Relaxed crystal structures

Ag2ZnSb (I4/mmm), relaxed in r2SCAN+rVV10:
{"group": "I4/mmm", "cell": {"a": 4.131, "c": 8.745}, "sites": [["Ag", "4d", 0, 0.5, 0.25], ["Zn", "2a", 0, 0, 0], ["Sb", "2b", 0, 0, 0.5]]}

Ag2ZnSb (P4/nmm), relaxed in r2SCAN+rVV10:
{"group": "P4/nmm", "origin": 2, "cell": {"a": 4.191, "c": 8.441}, "sites": [["Zn", "2a", 0.75, 0.25, 0], ["Ag", "2b", 0.75, 0.25, 0.5], ["Sb", "2c", 0.25, 0.25, 0.2473], ["Ag", "2c", 0.25, 0.25, 0.7698]]}

Ag2ZnSb (P-3m1), relaxed in r2SCAN+rVV10:
{"group": "P-3m1", "cell": {"a": 4.505, "c": 9.139}, "sites": [["Sb", "2d", "1/3", "2/3", 0.1386], ["Zn", "2d", "2/3", "1/3", 0.2385], ["Ag", "2c", 0, 0, 0.3375], ["Ag", "2d", "1/3", "2/3", 0.4604]]}

Ag2Zn (P-3m1), no spin, relaxed in r2SCAN+rVV10:
{"group": "P-3m1", "cell": {"a": 4.425, "c": 2.823}, "sites": [["Zn", "1a", 0, 0, 0], ["Ag", "2d", "1/3", "2/3", 0.2803]]}

Ag2Zn (I4/mmm), no spin, relaxed in r2SCAN+rVV10:
{"group": "I4/mmm", "cell": {"a": 3.126, "c": 9.687}, "sites": [["Ag", "4e", 0, 0, 0.3433], ["Zn", "2a", 0, 0, 0]]}

Ag2Cd (Cmcm), no spin, relaxed in r2SCAN+rVV10:
{"group": "Cmcm", "cell": {"a": 8.797, "b": 5.022, "c": 4.829}, "sites": [["Cd", "4c", 0, 0.3213, 0.25], ["Ag", "8g", 0.3322, 0.3272, 0.25]]}

Ag2ZnSb (P2/m), relaxed in r2SCAN+rVV10:
{"group": "P2/m", "cell": {"a": 4.418, "b": 4.363, "c": 80.862, "beta": 92.51}, "sites": [["Sb", "2m", 1.0044, 0, 0.0181], ["Sb", "2n", 0.5673, 0.5, 0.0206], ["Sb", "2n", 0.5774, 0.5, 0.0568], ["Sb", "2m", 0.1407, 0, 0.0592], ["Sb", "2m", 0.151, 0, 0.0955], ["Sb", "2n", 0.7145, 0.5, 0.098], ["Sb", "2n", 0.7251, 0.5, 0.1344], ["Sb", "2m", 0.2878, 0, 0.1361], ["Sb", "2m", 0.2559, 0, 0.1723], ["Sb", "2n", 0.8245, 0.5, 0.1752], ["Ag", "2m", 0.5248, 0, 0.2063], ["Ag", "2n", 0.0026, 0.5, 0.2079], ["Zn", "2m", 0.045, 0, 0.2262], ["Zn", "2n", 0.5172, 0.5, 0.2262], ["Ag", "2m", 0.5589, 0, 0.2453], ["Ag", "2n", 0.0375, 0.5, 0.2453], ["Ag", "2m", 0.075, 0, 0.2679], ["Ag", "2n", 0.5586, 0.5, 0.2679], ["Zn", "2m", 0.5893, 0, 0.2871], ["Zn", "2n", 0.0748, 0.5, 0.2869], ["Ag", "2m", 0.1012, 0, 0.306], ["Ag", "2n", 0.5934, 0.5, 0.3061], ["Ag", "2m", 0.6164, 0, 0.3288], ["Ag", "2n", 0.1139, 0.5, 0.3287], ["Zn", "2m", 0.1302, 0, 0.3478], ["Zn", "2n", 0.63, 0.5, 0.3478], ["Ag", "2m", 0.6445, 0, 0.3669], ["Ag", "2n", 0.1459, 0.5, 0.3669], ["Ag", "2m", 0.1613, 0, 0.3896], ["Ag", "2n", 0.6648, 0.5, 0.3896], ["Zn", "2m", 0.6758, 0, 0.4087], ["Zn", "2n", 0.1804, 0.5, 0.4087], ["Ag", "2m", 0.1912, 0, 0.4278], ["Ag", "2n", 0.695, 0.5, 0.4278], ["Ag", "2m", 0.7095, 0, 0.4504], ["Ag", "2n", 0.2124, 0.5, 0.4505], ["Zn", "2m", 0.2248, 0, 0.4696], ["Zn", "2n", 0.7272, 0.5, 0.4696], ["Ag", "2m", 0.7405, 0, 0.4886], ["Ag", "2n", 0.2416, 0.5, 0.4887]]}

Ag2ZnSb (P-3m1), relaxed in r2SCAN+rVV10:
{"group": "P-3m1", "cell": {"a": 4.44, "c": 92.808}, "sites": [["Sb", "2d", "1/3", "2/3", 0.0079], ["Sb", "2c", 0, 0, 0.0318], ["Sb", "2d", "2/3", "1/3", 0.0476], ["Sb", "2d", "1/3", "2/3", 0.0714], ["Sb", "2c", 0, 0, 0.0872], ["Sb", "2d", "2/3", "1/3", 0.111], ["Sb", "2d", "1/3", "2/3", 0.1268], ["Sb", "2c", 0, 0, 0.1507], ["Sb", "2d", "2/3", "1/3", 0.1667], ["Sb", "2d", "1/3", "2/3", 0.1948], ["Zn", "2d", "2/3", "1/3", 0.2051], ["Ag", "2c", 0, 0, 0.216], ["Zn", "2d", "1/3", "2/3", 0.226], ["Ag", "2d", "2/3", "1/3", 0.2355], ["Zn", "2c", 0, 0, 0.245], ["Ag", "2d", "1/3", "2/3", 0.2548], ["Zn", "2d", "2/3", "1/3", 0.2645], ["Ag", "2c", 0, 0, 0.274], ["Zn", "2d", "1/3", "2/3", 0.2838], ["Ag", "2d", "2/3", "1/3", 0.2931], ["Zn", "2c", 0, 0, 0.3038], ["Ag", "2d", "1/3", "2/3", 0.3125], ["Ag", "2d", "2/3", "1/3", 0.3232], ["Ag", "2c", 0, 0, 0.3338], ["Zn", "2d", "1/3", "2/3", 0.3435], ["Ag", "2d", "2/3", "1/3", 0.3531], ["Ag", "2c", 0, 0, 0.3637], ["Ag", "2d", "1/3", "2/3", 0.374], ["Zn", "2d", "2/3", "1/3", 0.3837], ["Ag", "2c", 0, 0, 0.3936], ["Ag", "2d", "1/3", "2/3", 0.4039], ["Ag", "2d", "2/3", "1/3", 0.4141], ["Zn", "2c", 0, 0, 0.4241], ["Ag", "2d", "1/3", "2/3", 0.4337], ["Ag", "2d", "2/3", "1/3", 0.444], ["Ag", "2c", 0, 0, 0.4547], ["Zn", "2d", "1/3", "2/3", 0.4642], ["Ag", "2d", "2/3", "1/3", 0.4739], ["Ag", "2c", 0, 0, 0.4848], ["Ag", "2d", "1/3", "2/3", 0.4945]]}

Ag3Zn (Fm-3m), no spin, relaxed in r2SCAN+rVV10:
{"group": "Fm-3m", "cell": {"a": 6.376}, "sites": [["Zn", "4a", 0, 0, 0], ["Ag", "4b", 0.5, 0.5, 0.5], ["Ag", "8c", 0.25, 0.25, 0.25]]}

Ag2ZnSb (P2/m), relaxed in r2SCAN+rVV10:
{"group": "P2/m", "cell": {"a": 4.374, "b": 4.334, "c": 82.274, "beta": 93.47}, "sites": [["Sb", "2m", 0.0089, 0, 0.0179], ["Sb", "2n", 0.5677, 0.5, 0.0201], ["Sb", "2n", 0.5874, 0.5, 0.0559], ["Sb", "2m", 0.1465, 0, 0.058], ["Sb", "2m", 0.164, 0, 0.0939], ["Sb", "2n", 0.7226, 0.5, 0.096], ["Sb", "2n", 0.7465, 0.5, 0.132], ["Sb", "2m", 0.3041, 0, 0.1335], ["Sb", "2m", 0.2958, 0, 0.1698], ["Sb", "2n", 0.8612, 0.5, 0.1715], ["Zn", "2m", 0.4148, 0, 0.2034], ["Zn", "2n", -0.094, 0.5, 0.2035], ["Ag", "2m", -0.0664, 0, 0.2224], ["Ag", "2n", 0.4289, 0.5, 0.2224], ["Ag", "2m", 0.46, 0, 0.2455], ["Ag", "2n", -0.0444, 0.5, 0.2452], ["Zn", "2m", -0.0184, 0, 0.2644], ["Zn", "2n", 0.4777, 0.5, 0.2644], ["Ag", "2m", 0.5029, 0, 0.2837], ["Ag", "2n", 0.0005, 0.5, 0.2836], ["Ag", "2m", 0.0282, 0, 0.3063], ["Ag", "2n", 0.5274, 0.5, 0.3064], ["Zn", "2m", 0.5498, 0, 0.3255], ["Zn", "2n", 0.0495, 0.5, 0.3254], ["Ag", "2m", 0.0715, 0, 0.3446], ["Ag", "2n", 0.5717, 0.5, 0.3446], ["Ag", "2m", 0.5972, 0, 0.3672], ["Ag", "2n", 0.0981, 0.5, 0.3673], ["Zn", "2m", 0.119, 0, 0.3864], ["Zn", "2n", 0.6201, 0.5, 0.3864], ["Ag", "2m", 0.641, 0, 0.4055], ["Ag", "2n", 0.1419, 0.5, 0.4055], ["Ag", "2m", 0.1673, 0, 0.4282], ["Ag", "2n", 0.6678, 0.5, 0.4282], ["Zn", "2m", 0.6893, 0, 0.4473], ["Zn", "2n", 0.1898, 0.5, 0.4473], ["Ag", "2m", 0.2114, 0, 0.4665], ["Ag", "2n", 0.7117, 0.5, 0.4666], ["Ag", "2m", 0.7372, 0, 0.4889], ["Ag", "2n", 0.2373, 0.5, 0.4889]]}

Ag2ZnSb (P21/c), relaxed in r2SCAN+rVV10:
{"group": "P2_1/c", "cell": {"a": 26.047, "b": 7.697, "c": 8.263, "beta": 87.42}, "sites": [["Sb", "4e", 0.0326, 0.0893, 0.1027], ["Zn", "4e", 0.0111, 0.9014, 0.371], ["Zn", "4e", 0.1088, 0.1112, 0.8605], ["Zn", "4e", 0.1235, 0.8976, 0.1193], ["Sb", "4e", 0.085, 0.9206, 0.6001], ["Sb", "4e", 0.1547, 0.0783, 0.3731], ["Sb", "4e", 0.1986, 0.9182, 0.8549], ["Sb", "4e", 0.255, 0.0901, 0.0885], ["Zn", "4e", 0.2412, 0.0657, 0.5908], ["Zn", "4e", 0.2488, 0.8739, 0.35], ["Ag", "4e", 0.3399, 0.2962, 0.0322], ["Ag", "4e", 0.328, 0.696, 0.0442], ["Ag", "4e", 0.341, -0.0124, 0.2557], ["Ag", "4e", 0.3304, 0.5047, 0.3283], ["Ag", "4e", 0.4184, -0.0027, 0.0172], ["Ag", "4e", 0.4223, 0.508, 0.0066], ["Ag", "4e", 0.4173, 0.2583, 0.2647], ["Ag", "4e", 0.417, 0.737, 0.263], ["Ag", "4e", 0.4988, 0.246, 0.0008], ["Ag", "4e", 0.4989, -0.0011, 0.2497]]}

Ag2ZnSb (C2/m), relaxed in r2SCAN+rVV10:
{"group": "C2/m", "cell": {"a": 4.357, "b": 4.355, "c": 161.258, "beta": 90.16}, "sites": [["Sb", "4i", 0.001, 0, 0.0095], ["Sb", "4i", 0.0029, 0, 0.0285], ["Sb", "4i", 0.0048, 0, 0.0475], ["Sb", "4i", 0.0067, 0, 0.0665], ["Sb", "4i", 0.008, 0, 0.0855], ["Sb", "4i", 0.0095, 0, 0.1045], ["Sb", "4i", 0.0104, 0, 0.1235], ["Sb", "4i", 0.0115, 0, 0.1426], ["Sb", "4i", 0.0151, 0, 0.1615], ["Sb", "4i", -0.0476, 0, 0.1805], ["Ag", "4i", 0.2129, 0, 0.1966], ["Zn", "4i", 0.7165, 0, 0.2064], ["Ag", "4i", 0.22, 0, 0.2162], ["Ag", "4i", 0.7221, 0, 0.2276], ["Zn", "4i", 0.2231, 0, 0.2373], ["Ag", "4i", 0.7241, 0, 0.247], ["Ag", "4i", 0.2252, 0, 0.2585], ["Zn", "4i", 0.7261, 0, 0.2682], ["Ag", "4i", 0.227, 0, 0.2779], ["Ag", "4i", 0.7281, 0, 0.2894], ["Zn", "4i", 0.229, 0, 0.2991], ["Ag", "4i", 0.73, 0, 0.3089], ["Ag", "4i", 0.2312, 0, 0.3204], ["Zn", "4i", 0.7322, 0, 0.3301], ["Ag", "4i", 0.2331, 0, 0.3398], ["Ag", "4i", 0.7343, 0, 0.3513], ["Zn", "4i", 0.2353, 0, 0.3609], ["Ag", "4i", 0.7363, 0, 0.3707], ["Ag", "4i", 0.2375, 0, 0.3822], ["Zn", "4i", 0.7385, 0, 0.3919], ["Ag", "4i", 0.2395, 0, 0.4016], ["Ag", "4i", 0.7407, 0, 0.413], ["Zn", "4i", 0.2417, 0, 0.4227], ["Ag", "4i", 0.7428, 0, 0.4324], ["Ag", "4i", 0.244, 0, 0.4439], ["Zn", "4i", 0.745, 0, 0.4537], ["Ag", "4i", 0.2461, 0, 0.4634], ["Ag", "4i", 0.7473, 0, 0.4748], ["Zn", "4i", 0.2483, 0, 0.4845], ["Ag", "4i", 0.7494, 0, 0.4943]]}

Ag2ZnSb (Pnma), relaxed in r2SCAN+rVV10:
{"group": "Pnma", "cell": {"a": 6.436, "b": 8.733, "c": 5.453}, "sites": [["Zn", "4c", 0.1363, 0.25, 0.964], ["Ag", "8d", 0.1621, -0.0273, 0.1772], ["Sb", "4c", 1.0566, 0.25, 0.4659]]}

Ag2ZnSb (P-1), relaxed in r2SCAN+rVV10:
{"group": "P-1", "cell": {"a": 4.427, "b": 4.392, "c": 80.092, "alpha": 88.69, "beta": 92.01, "gamma": 90.07}, "sites": [["Sb", "2i", -0.001, 0.992, 0.0183], ["Sb", "2i", 0.5657, 0.4892, 0.0206], ["Sb", "2i", 0.5636, 0.4725, 0.0572], ["Sb", "2i", 0.1309, 0.9689, 0.0596], ["Sb", "2i", 0.1309, 0.9519, 0.0964], ["Sb", "2i", 0.6965, 0.4484, 0.0985], ["Sb", "2i", 0.6926, 0.4311, 0.1352], ["Sb", "2i", 0.2592, 0.9239, 0.137], ["Sb", "2i", 0.2486, 0.9118, 0.1743], ["Sb", "2i", 0.811, 0.3969, 0.1767], ["Ag", "2i", 0.5738, 0.1335, 0.2069], ["Ag", "2i", 0.0555, 0.6164, 0.2074], ["Zn", "2i", 0.0908, 0.1061, 0.2264], ["Zn", "2i", 0.565, 0.6283, 0.2263], ["Ag", "2i", 0.6007, 0.1182, 0.2453], ["Ag", "2i", 0.0796, 0.6, 0.2453], ["Ag", "2i", 0.1131, 0.0922, 0.2679], ["Ag", "2i", 0.5958, 0.607, 0.2679], ["Zn", "2i", 0.6239, 0.0973, 0.287], ["Zn", "2i", 0.109, 0.5855, 0.287], ["Ag", "2i", 0.1325, 0.08, 0.306], ["Ag", "2i", 0.6244, 0.5864, 0.306], ["Ag", "2i", 0.6439, 0.0743, 0.3287], ["Ag", "2i", 0.1416, 0.5726, 0.3287], ["Zn", "2i", 0.1544, 0.0654, 0.3478], ["Zn", "2i", 0.655, 0.5651, 0.3478], ["Ag", "2i", 0.6653, 0.0562, 0.3669], ["Ag", "2i", 0.168, 0.5579, 0.3669], ["Ag", "2i", 0.1783, 0.0486, 0.3896], ["Ag", "2i", 0.6835, 0.5461, 0.3896], ["Zn", "2i", 0.6895, 0.0381, 0.4087], ["Zn", "2i", 0.1962, 0.5403, 0.4087], ["Ag", "2i", 0.2022, 0.0315, 0.4277], ["Ag", "2i", 0.7074, 0.5304, 0.4278], ["Ag", "2i", 0.7171, 0.0213, 0.4505], ["Ag", "2i", 0.2209, 0.5211, 0.4505], ["Zn", "2i", 0.2294, 0.0125, 0.4696], ["Zn", "2i", 0.7325, 0.5136, 0.4696], ["Ag", "2i", 0.7422, 0.0056, 0.4886], ["Ag", "2i", 0.2436, 0.5041, 0.4886]]}

Ag2ZnSb (P4/nmm), relaxed in r2SCAN+rVV10:
{"group": "P4/nmm", "origin": 2, "cell": {"a": 4.314, "c": 49.579}, "sites": [["Ag", "2a", 0.75, 0.25, 0], ["Ag", "2c", 0.25, 0.25, 0.1036], ["Ag", "2c", 0.25, 0.25, 0.1682], ["Ag", "2c", 0.25, 0.25, 0.3111], ["Ag", "2c", 0.25, 0.25, 0.8316], ["Ag", "2c", 0.25, 0.25, 0.8963], ["Ag", "4f", 0.75, 0.25, 0.0656], ["Ag", "4f", 0.75, 0.25, 0.2065], ["Ag", "4f", 0.75, 0.25, 0.2712], ["Zn", "2c", 0.25, 0.25, 0.0333], ["Zn", "2c", 0.25, 0.25, 0.2386], ["Zn", "2c", 0.25, 0.25, 0.7613], ["Zn", "2c", 0.25, 0.25, 0.9669], ["Zn", "4f", 0.75, 0.25, 0.1359], ["Sb", "2c", 0.25, 0.25, 0.3671], ["Sb", "2c", 0.25, 0.25, 0.4388], ["Sb", "2c", 0.25, 0.25, 0.497], ["Sb", "2c", 0.25, 0.25, 0.5655], ["Sb", "2c", 0.25, 0.25, 0.6235], ["Sb", "2c", 0.25, 0.25, 0.6896]]}
